Relaxed point defects in HoZnPO (P63mc)

Each is one defect in a periodic cell, named by the atoms that it adds and removes. Nearby atoms may have rearranged, and its site needn't be the most stable one. Unless it was free, the lattice is the bulk crystal's, which may come from another functional.

One interstitial H atom (HHo28O28P28Zn28, charge +1), loosely relaxed in r2SCAN:
113
Lattice="-7.6793 -6.6504 0 1.9198 -9.9757 0 -3.8396 0 20.3518" pbc="T T T"
P -5.77 -14.415 0.036
P -3.853 -11.087 0.034
P -0.01 -11.088 0.036
P -5.771 -7.763 0.034
P -1.929 -7.761 0.033
P -3.851 -4.435 0.034
P -0.011 -4.438 0.034
Ho -5.762 -12.202 2.078
Ho -1.92 -12.205 2.081
Ho -3.839 -8.879 2.078
Ho 0.003 -8.878 2.08
Ho -5.756 -5.551 2.085
Ho -1.921 -5.553 2.082
Ho 0 -2.224 2.079
O -3.844 -13.307 2.626
O -5.764 -9.98 2.622
O -1.921 -9.985 2.624
O -7.675 -6.654 2.63
O -3.842 -6.659 2.626
O -0.006 -6.656 2.626
O -1.923 -3.332 2.626
O -5.764 -12.199 4.323
O -1.923 -12.206 4.331
O -7.688 -8.874 4.324
O -3.842 -8.873 4.323
O 0 -8.874 4.324
O -5.751 -5.544 4.339
O -1.93 -5.548 4.332
Ho -3.852 -13.297 4.858
Ho -5.769 -9.976 4.854
Ho -1.923 -9.979 4.853
Ho -7.683 -6.654 4.864
Ho -3.842 -6.665 4.859
Ho -0.005 -6.655 4.858
Ho -1.921 -3.327 4.857
P -5.763 -14.407 6.845
P -7.683 -11.09 6.85
P -3.866 -11.069 6.84
P -1.919 -7.793 6.842
P -1.916 -1.112 6.849
P -5.773 -7.777 6.852
P -3.86 -4.447 6.905
Zn -5.759 -12.189 7.632
Zn -3.836 -8.864 7.647
Zn 0.014 -8.882 7.645
Zn -5.782 -5.571 7.644
Zn -1.889 -5.601 7.578
Zn -3.865 -2.167 7.563
Zn -7.691 -8.887 7.655
Zn -3.373 -4.153 9.219
Zn -5.788 -14.329 9.3
Zn -7.653 -11.106 9.336
Zn -3.842 -11.076 9.322
Zn -5.761 -7.898 9.321
Zn -1.9 -7.785 9.327
Zn -1.91 -1.104 9.338
P -7.634 -15.527 10.208
P -5.733 -12.186 10.227
P -7.696 -8.909 10.225
P -3.812 -8.882 10.224
P -5.939 -5.708 10.227
P -1.867 -5.589 10.231
H -4.537 -5.326 10.199
P -3.844 -2.173 10.243
Ho -5.777 -14.41 12.314
Ho -7.683 -11.094 12.3
Ho -3.845 -11.092 12.296
Ho -9.603 -7.757 12.303
Ho -5.78 -7.791 12.313
Ho -1.935 -7.763 12.299
Ho -3.825 -4.419 12.32
O -7.69 -13.314 12.822
O -5.761 -9.997 12.823
O -1.922 -9.976 12.818
O -7.69 -6.663 12.834
O -3.864 -6.644 12.804
O -5.756 -3.353 12.809
O -1.925 -3.334 12.822
O -7.683 -11.093 14.521
O -3.839 -11.102 14.515
O -9.607 -7.768 14.523
O -5.764 -7.776 14.525
O -1.937 -7.761 14.514
O -7.686 -4.436 14.524
O -3.835 -4.436 14.518
Ho -7.688 -13.311 15.085
Ho -9.594 -9.983 15.09
Ho -5.759 -9.996 15.087
Ho -1.923 -9.987 15.08
Ho -7.684 -6.663 15.089
Ho -3.848 -6.662 15.078
Ho -5.761 -3.338 15.083
P -9.603 -12.203 17.035
P -5.762 -12.201 17.036
P -7.678 -8.875 17.036
P -3.84 -8.878 17.034
P -9.601 -5.551 17.034
P -5.762 -5.551 17.032
P -3.841 -2.226 17.035
Zn -7.689 -11.088 17.844
Zn -3.845 -11.092 17.845
Zn -9.603 -7.765 17.844
Zn -5.76 -7.765 17.843
Zn -1.926 -7.767 17.844
Zn -7.687 -4.437 17.843
Zn -3.848 -4.439 17.843
Zn -9.606 -12.205 19.509
Zn -5.766 -12.196 19.513
Zn -7.683 -8.874 19.511
Zn -3.844 -8.878 19.51
Zn -9.604 -5.552 19.513
Zn -5.765 -5.547 19.511
Zn -3.846 -2.228 19.509
